Relaxed structures from a DFT study of SiMe4 adsorbed on TiN(111), with a full layer of NH in the places of the next N

They can include metastable forms and reference structures, such as a clean host or a free molecule. Learned potentials proposed many of the starting structures, and made any amorphous part.

A slab (C4H24N48O12SiTi48), relaxed in r2SCAN+rVV10 with the first 48 atoms held:
137
Lattice="10.3475 0 0 -5.1737 8.9612 0 0 0 31" pbc="T T F"
O 1.725 0 5
O 6.898 0 5
O -0.862 1.494 5
O 4.311 1.494 5
O 1.725 2.987 5
O 6.898 2.987 5
O -0.862 4.481 5
O 4.311 4.481 5
O -3.449 5.974 5
O 1.725 5.974 5
O -0.862 7.468 5
O 4.311 7.468 5
Ti 3.449 0 5.95
Ti 8.623 0 5.95
Ti 0.862 1.494 5.95
Ti 6.036 1.494 5.95
Ti -1.725 2.987 5.95
Ti 3.449 2.987 5.95
Ti 0.862 4.481 5.95
Ti 6.036 4.481 5.95
Ti -1.725 5.974 5.95
Ti 3.449 5.974 5.95
Ti -4.311 7.468 5.95
Ti 0.862 7.468 5.95
N 0 0 7.17
N 5.174 0 7.17
N 2.587 1.494 7.17
N 7.761 1.494 7.17
N 0 2.987 7.17
N 5.174 2.987 7.17
N -2.587 4.481 7.17
N 2.587 4.481 7.17
N 0 5.974 7.17
N 5.174 5.974 7.17
N -2.587 7.468 7.17
N 2.587 7.468 7.17
Ti 1.725 0 8.389
Ti 6.898 0 8.389
Ti -0.862 1.494 8.389
Ti 4.311 1.494 8.389
Ti 1.725 2.987 8.389
Ti 6.898 2.987 8.389
Ti -0.862 4.481 8.389
Ti 4.311 4.481 8.389
Ti -3.449 5.974 8.389
Ti 1.725 5.974 8.389
Ti -0.862 7.468 8.389
Ti 4.311 7.468 8.389
N 3.448 0 9.611
N 8.624 0 9.611
N 0.863 1.493 9.611
N 6.036 1.494 9.61
N -1.724 2.987 9.61
N 3.449 2.988 9.61
N 0.862 4.481 9.61
N 6.036 4.482 9.611
N -1.725 5.975 9.611
N 3.45 5.975 9.611
N -4.311 7.468 9.612
N 0.862 7.468 9.61
Ti 0.001 0.001 10.84
Ti 5.176 0.002 10.832
Ti 2.588 1.495 10.836
Ti 7.761 1.495 10.832
Ti 0 2.99 10.832
Ti 5.174 2.986 10.832
Ti -2.586 4.481 10.835
Ti 2.586 4.481 10.832
Ti 0.002 5.975 10.832
Ti 5.174 5.975 10.84
Ti -2.587 7.469 10.84
Ti 2.587 7.469 10.835
N 6.898 0.001 12.05
N -0.862 1.494 12.049
N 4.313 1.494 12.05
N 1.725 2.989 12.05
N 6.898 2.986 12.049
N -0.861 4.481 12.05
N 4.312 4.481 12.049
N 1.724 5.974 12.05
N -0.862 7.468 12.049
N -3.45 5.976 12.056
N 4.313 7.468 12.057
N -3.45 8.96 12.057
Ti 3.45 0.01 13.283
Ti 8.62 0 13.283
Ti 0.87 1.499 13.283
Ti 6.038 1.497 13.284
Ti -1.718 2.982 13.279
Ti 3.456 2.999 13.279
Ti 0.865 4.484 13.284
Ti 6.044 4.483 13.283
Ti -1.723 5.972 13.283
Ti 3.447 5.982 13.284
Ti -4.309 7.472 13.308
Ti 0.855 7.471 13.279
N -0.002 0.005 14.356
N 5.172 0.001 14.357
N 2.591 1.5 14.352
N 7.762 1.492 14.357
N 0.001 2.986 14.357
N 5.175 2.99 14.357
N -2.583 4.476 14.352
N 2.588 4.483 14.357
N -0.002 5.975 14.357
N 5.172 5.971 14.356
N -2.582 7.469 14.356
N 2.581 7.468 14.352
H 10.301 0.06 15.367
H 2.614 1.54 15.365
H 7.753 1.481 15.371
H -0.002 2.979 15.372
H 5.174 2.978 15.371
H 7.788 4.417 15.364
H 2.579 4.476 15.371
H 5.131 5.897 15.366
H -0.007 5.961 15.372
H -2.511 7.459 15.367
H 2.521 7.46 15.365
H -0.006 8.956 15.372
H 1.756 0.05 16.578
H -3.412 5.914 16.583
H 4.253 7.457 16.587
C 1.75 0.031 17.672
C -3.42 5.934 17.677
C 4.278 7.46 17.68
H 2.79 0.062 18.011
H 1.261 0.945 18.018
H 6.437 5.02 18.022
H -2.382 5.903 18.018
H 3.734 6.577 18.027
H 3.731 8.342 18.023
Si -4.303 7.463 18.306
C -4.297 7.467 20.179
H 5.541 6.587 20.579
H -3.278 7.466 20.573
H -4.803 8.351 20.575

A slab (C4H24N48O12SiTi48), relaxed in r2SCAN+rVV10 with the first 48 atoms held:
137
Lattice="10.3475 0 0 -5.1737 8.9612 0 0 0 31" pbc="T T F"
O 1.725 0 5
O 6.898 0 5
O -0.862 1.494 5
O 4.311 1.494 5
O 1.725 2.987 5
O 6.898 2.987 5
O -0.862 4.481 5
O 4.311 4.481 5
O -3.449 5.974 5
O 1.725 5.974 5
O -0.862 7.468 5
O 4.311 7.468 5
Ti 3.449 0 5.95
Ti 8.623 0 5.95
Ti 0.862 1.494 5.95
Ti 6.036 1.494 5.95
Ti -1.725 2.987 5.95
Ti 3.449 2.987 5.95
Ti 0.862 4.481 5.95
Ti 6.036 4.481 5.95
Ti -1.725 5.974 5.95
Ti 3.449 5.974 5.95
Ti -4.311 7.468 5.95
Ti 0.862 7.468 5.95
N 0 0 7.17
N 5.174 0 7.17
N 2.587 1.494 7.17
N 7.761 1.494 7.17
N 0 2.987 7.17
N 5.174 2.987 7.17
N -2.587 4.481 7.17
N 2.587 4.481 7.17
N 0 5.974 7.17
N 5.174 5.974 7.17
N -2.587 7.468 7.17
N 2.587 7.468 7.17
Ti 1.725 0 8.389
Ti 6.898 0 8.389
Ti -0.862 1.494 8.389
Ti 4.311 1.494 8.389
Ti 1.725 2.987 8.389
Ti 6.898 2.987 8.389
Ti -0.862 4.481 8.389
Ti 4.311 4.481 8.389
Ti -3.449 5.974 8.389
Ti 1.725 5.974 8.389
Ti -0.862 7.468 8.389
Ti 4.311 7.468 8.389
N 3.45 0 9.61
N 8.623 0.001 9.611
N 0.862 1.494 9.61
N 6.036 1.494 9.612
N -1.725 2.987 9.612
N 3.45 2.987 9.611
N 0.862 4.481 9.61
N 6.036 4.48 9.612
N -1.725 5.974 9.611
N 3.45 5.974 9.61
N -4.311 7.468 9.61
N 0.862 7.468 9.61
Ti 0.001 0.002 10.833
Ti 5.174 0 10.835
Ti 2.587 1.494 10.833
Ti 7.761 1.495 10.839
Ti 0.001 2.988 10.835
Ti 5.175 2.988 10.839
Ti -2.587 4.481 10.84
Ti 2.588 4.482 10.833
Ti 0.001 5.974 10.833
Ti 5.174 5.976 10.835
Ti -2.587 7.469 10.833
Ti 2.587 7.468 10.833
N 1.725 0 12.05
N 1.725 2.987 12.049
N 1.725 5.975 12.05
N -0.862 7.468 12.049
N 4.312 7.468 12.049
N 6.898 0 12.052
N -0.862 1.495 12.052
N 4.312 1.493 12.052
N 6.898 2.987 12.059
N -0.862 4.48 12.052
N 4.312 4.482 12.052
N -3.45 5.974 12.052
Ti 3.451 0.007 13.282
Ti 0.862 1.495 13.282
Ti 6.038 1.498 13.294
Ti -1.723 2.991 13.294
Ti 3.446 2.991 13.28
Ti 0.862 4.486 13.282
Ti 6.038 4.484 13.294
Ti -1.72 5.983 13.28
Ti 3.451 5.975 13.282
Ti -4.307 7.47 13.282
Ti 0.867 7.473 13.282
Ti 3.454 8.96 13.28
N 0 -0.001 14.355
N 2.586 1.495 14.355
N 7.763 1.49 14.356
N 0.002 2.988 14.356
N 5.17 2.988 14.356
N -2.584 4.486 14.356
N 2.586 4.481 14.355
N 0.001 5.976 14.355
N 5.173 5.977 14.356
N -2.585 7.469 14.355
N 2.589 7.468 14.355
N -0.001 8.96 14.356
H 7.787 1.431 15.368
H 2.581 1.483 15.37
H 0.047 2.978 15.37
H 5.107 2.978 15.368
H -2.562 4.524 15.369
H 2.581 4.474 15.37
H -0.003 5.965 15.37
H 5.142 6.01 15.37
H -2.594 7.46 15.37
H 2.58 7.458 15.37
H -0.031 8.909 15.369
H 5.171 8.953 15.37
H 6.001 1.427 16.649
H -1.666 2.982 16.65
H 5.996 4.526 16.648
C 6.015 1.446 17.742
C -1.69 2.984 17.743
C 6.004 4.503 17.742
H 6.511 0.533 18.084
H 4.978 1.409 18.088
H -1.14 2.105 18.089
H -1.148 3.87 18.085
H 4.965 4.53 18.082
H 6.49 5.42 18.089
Si 6.892 2.978 18.371
C 6.891 2.978 20.244
H 7.403 2.098 20.641
H 5.873 2.974 20.64
H 7.397 3.862 20.641

A slab (C4H24N48O12SiTi48), relaxed in rev-vdW-DF2 with the first 48 atoms held:
137
Lattice="10.362 0 0 -5.181 8.9737 0 0 0 31.0434" pbc="T T F"
O 1.727 0 5.007
O 6.908 0 5.007
O -0.863 1.496 5.007
O 4.317 1.496 5.007
O 1.727 2.991 5.007
O 6.908 2.991 5.007
O -0.863 4.487 5.007
O 4.317 4.487 5.007
O -3.454 5.982 5.007
O 1.727 5.982 5.007
O -0.863 7.479 5.007
O 4.317 7.479 5.007
Ti 3.454 0 5.958
Ti 8.635 0 5.958
Ti 0.863 1.496 5.958
Ti 6.045 1.496 5.958
Ti -1.727 2.991 5.958
Ti 3.454 2.991 5.958
Ti 0.863 4.487 5.958
Ti 6.045 4.487 5.958
Ti -1.727 5.982 5.958
Ti 3.454 5.982 5.958
Ti -4.317 7.479 5.958
Ti 0.863 7.479 5.958
N 0 0 7.18
N 5.181 0 7.18
N 2.591 1.496 7.18
N 7.772 1.496 7.18
N 0 2.991 7.18
N 5.181 2.991 7.18
N -2.591 4.487 7.18
N 2.591 4.487 7.18
N 0 5.982 7.18
N 5.181 5.982 7.18
N -2.591 7.479 7.18
N 2.591 7.479 7.18
Ti 1.727 0 8.401
Ti 6.908 0 8.401
Ti -0.863 1.496 8.401
Ti 4.317 1.496 8.401
Ti 1.727 2.991 8.401
Ti 6.908 2.991 8.401
Ti -0.863 4.487 8.401
Ti 4.317 4.487 8.401
Ti -3.454 5.982 8.401
Ti 1.727 5.982 8.401
Ti -0.863 7.479 8.401
Ti 4.317 7.479 8.401
N 3.453 0 9.624
N 8.636 0 9.624
N 0.864 1.495 9.624
N 6.045 1.496 9.623
N -1.727 2.992 9.623
N 3.454 2.992 9.623
N 0.864 4.488 9.623
N 6.045 4.488 9.624
N -1.728 5.983 9.624
N 3.455 5.984 9.624
N -4.317 7.479 9.625
N 0.863 7.479 9.623
Ti 5.183 0.002 10.848
Ti 7.771 1.498 10.848
Ti 0 2.994 10.848
Ti 5.181 2.991 10.848
Ti 2.59 4.487 10.848
Ti 0.001 5.984 10.848
Ti 0.001 0.002 10.855
Ti 2.591 1.498 10.851
Ti -2.589 4.488 10.851
Ti 5.182 5.984 10.855
Ti -2.59 7.48 10.855
Ti 2.591 7.48 10.851
N 1.727 0 12.072
N 6.907 0.002 12.066
N -0.863 1.497 12.066
N 4.319 1.497 12.066
N 1.727 2.993 12.066
N 6.908 2.991 12.066
N -0.862 4.487 12.066
N 4.318 4.488 12.066
N -3.454 5.984 12.072
N 1.726 5.983 12.066
N -0.863 7.479 12.066
N 4.319 7.479 12.072
Ti 3.454 0.009 13.298
Ti 8.632 0 13.298
Ti 0.87 1.501 13.298
Ti 6.046 1.499 13.299
Ti -1.721 2.987 13.295
Ti 3.46 3.002 13.295
Ti 0.865 4.49 13.299
Ti 6.051 4.488 13.298
Ti -1.726 5.98 13.298
Ti 3.451 5.989 13.299
Ti -4.316 7.482 13.319
Ti 0.856 7.481 13.294
N -0.001 0.004 14.381
N 5.179 0.001 14.383
N 2.593 1.501 14.378
N 7.773 1.495 14.383
N 0.001 2.99 14.383
N 5.182 2.994 14.383
N -2.588 4.484 14.379
N 2.592 4.49 14.383
N -0.002 5.984 14.383
N 5.179 5.981 14.381
N -2.587 7.479 14.382
N 2.585 7.479 14.377
H 10.325 0.052 15.402
H 2.612 1.534 15.401
H 7.765 1.486 15.407
H -0.001 2.986 15.407
H 5.181 2.984 15.407
H 7.793 4.436 15.401
H 2.584 4.483 15.407
H 5.145 5.918 15.401
H -0.005 5.973 15.407
H -2.529 7.47 15.403
H 2.53 7.472 15.399
H -0.005 8.97 15.407
H 1.752 0.057 16.721
H 6.928 5.917 16.73
H 4.225 7.475 16.696
C 1.722 0.04 17.822
C 6.898 5.941 17.831
C 4.238 7.482 17.797
H 3.683 6.595 18.145
H 3.688 8.375 18.135
H 2.762 0.072 18.186
H 1.222 0.963 18.158
H 6.395 5.022 18.173
H -2.424 5.907 18.195
Si 6.006 7.481 18.448
C 5.983 7.486 20.33
H 5.463 6.6 20.725
H -3.358 7.485 20.742
H 5.467 8.377 20.72

A slab (C4H24N48O12SiTi48), relaxed in vdW-DF2 with the first 48 atoms held:
137
Lattice="10.6041 0 0 -5.3021 9.1834 0 0 0 31.7688" pbc="T T F"
O 1.768 0 5.124
O 7.069 0 5.124
O -0.883 1.531 5.124
O 4.418 1.531 5.124
O 1.768 3.061 5.124
O 7.069 3.061 5.124
O -0.883 4.592 5.124
O 4.418 4.592 5.124
O -3.535 6.122 5.124
O 1.768 6.122 5.124
O -0.883 7.653 5.124
O 4.418 7.653 5.124
Ti 3.534 0 6.098
Ti 8.837 0 6.098
Ti 0.883 1.531 6.098
Ti 6.186 1.531 6.098
Ti -1.768 3.061 6.098
Ti 3.534 3.061 6.098
Ti 0.883 4.592 6.098
Ti 6.186 4.592 6.098
Ti -1.768 6.122 6.098
Ti 3.534 6.122 6.098
Ti -4.418 7.653 6.098
Ti 0.883 7.653 6.098
N 0 0 7.348
N 5.302 0 7.348
N 2.651 1.531 7.348
N 7.953 1.531 7.348
N 0 3.061 7.348
N 5.302 3.061 7.348
N -2.651 4.592 7.348
N 2.651 4.592 7.348
N 0 6.122 7.348
N 5.302 6.122 7.348
N -2.651 7.653 7.348
N 2.651 7.653 7.348
Ti 1.768 0 8.597
Ti 7.069 0 8.597
Ti -0.883 1.531 8.597
Ti 4.418 1.531 8.597
Ti 1.768 3.061 8.597
Ti 7.069 3.061 8.597
Ti -0.883 4.592 8.597
Ti 4.418 4.592 8.597
Ti -3.535 6.122 8.597
Ti 1.768 6.122 8.597
Ti -0.883 7.653 8.597
Ti 4.418 7.653 8.597
N 3.534 0 9.848
N 8.838 0 9.848
N 0.884 1.53 9.848
N 6.186 1.531 9.847
N -1.767 3.061 9.847
N 3.535 3.062 9.847
N 0.884 4.592 9.847
N 6.186 4.593 9.848
N -1.768 6.123 9.848
N 3.535 6.123 9.848
N -4.418 7.653 9.848
N 0.884 7.653 9.847
Ti 0.001 0.001 11.107
Ti 5.305 0.002 11.101
Ti 2.652 1.533 11.103
Ti 7.953 1.533 11.101
Ti 0 3.064 11.101
Ti 5.302 3.061 11.101
Ti -2.65 4.592 11.102
Ti 2.651 4.592 11.101
Ti 0.002 6.124 11.101
Ti 5.303 6.123 11.107
Ti -2.65 7.654 11.107
Ti 2.651 7.654 11.103
N 1.767 0 12.349
N 7.069 0.001 12.345
N -0.884 1.531 12.344
N 4.42 1.531 12.345
N 1.768 3.062 12.345
N 7.07 3.06 12.345
N -0.882 4.592 12.345
N 4.418 4.591 12.344
N -3.535 6.123 12.349
N 1.767 6.122 12.345
N -0.882 7.653 12.345
N 4.419 7.653 12.349
Ti 3.536 0.008 13.612
Ti 8.835 -0.001 13.612
Ti 0.891 1.535 13.613
Ti 6.188 1.533 13.615
Ti -1.761 3.057 13.612
Ti 3.541 3.071 13.612
Ti 0.886 4.594 13.615
Ti 6.193 4.593 13.613
Ti -1.766 6.12 13.612
Ti 3.533 6.129 13.613
Ti -4.416 7.656 13.631
Ti 0.878 7.655 13.613
N -0.001 0.002 14.694
N 5.301 0 14.696
N 2.654 1.534 14.692
N 7.955 1.529 14.696
N 0.001 3.059 14.696
N 5.304 3.063 14.696
N -2.648 4.588 14.691
N 2.653 4.593 14.696
N -0.002 6.122 14.696
N 5.301 6.12 14.693
N -2.648 7.653 14.693
N 2.647 7.653 14.692
H 10.576 0.038 15.711
H 7.95 1.524 15.716
H 2.665 1.554 15.71
H 0 3.057 15.716
H 5.303 3.057 15.716
H 2.647 4.59 15.716
H 7.968 4.558 15.71
H -0.004 6.115 15.716
H 5.275 6.074 15.71
H -2.602 7.649 15.71
H 2.618 7.648 15.711
H -0.003 9.181 15.716
H 1.798 0.042 17.13
H -3.494 6.06 17.117
H 4.372 7.64 17.141
C 1.792 0.005 18.223
C -3.5 6.087 18.21
C 4.415 7.63 18.234
H -2.459 6.061 18.548
H 2.833 0.035 18.562
H 1.3 0.914 18.583
H 6.618 5.171 18.562
H 3.876 6.741 18.579
H 3.869 8.508 18.595
Si -4.395 7.632 18.854
C -4.382 7.623 20.749
H 5.718 6.737 21.146
H -3.36 7.624 21.139
H -4.891 8.502 21.155
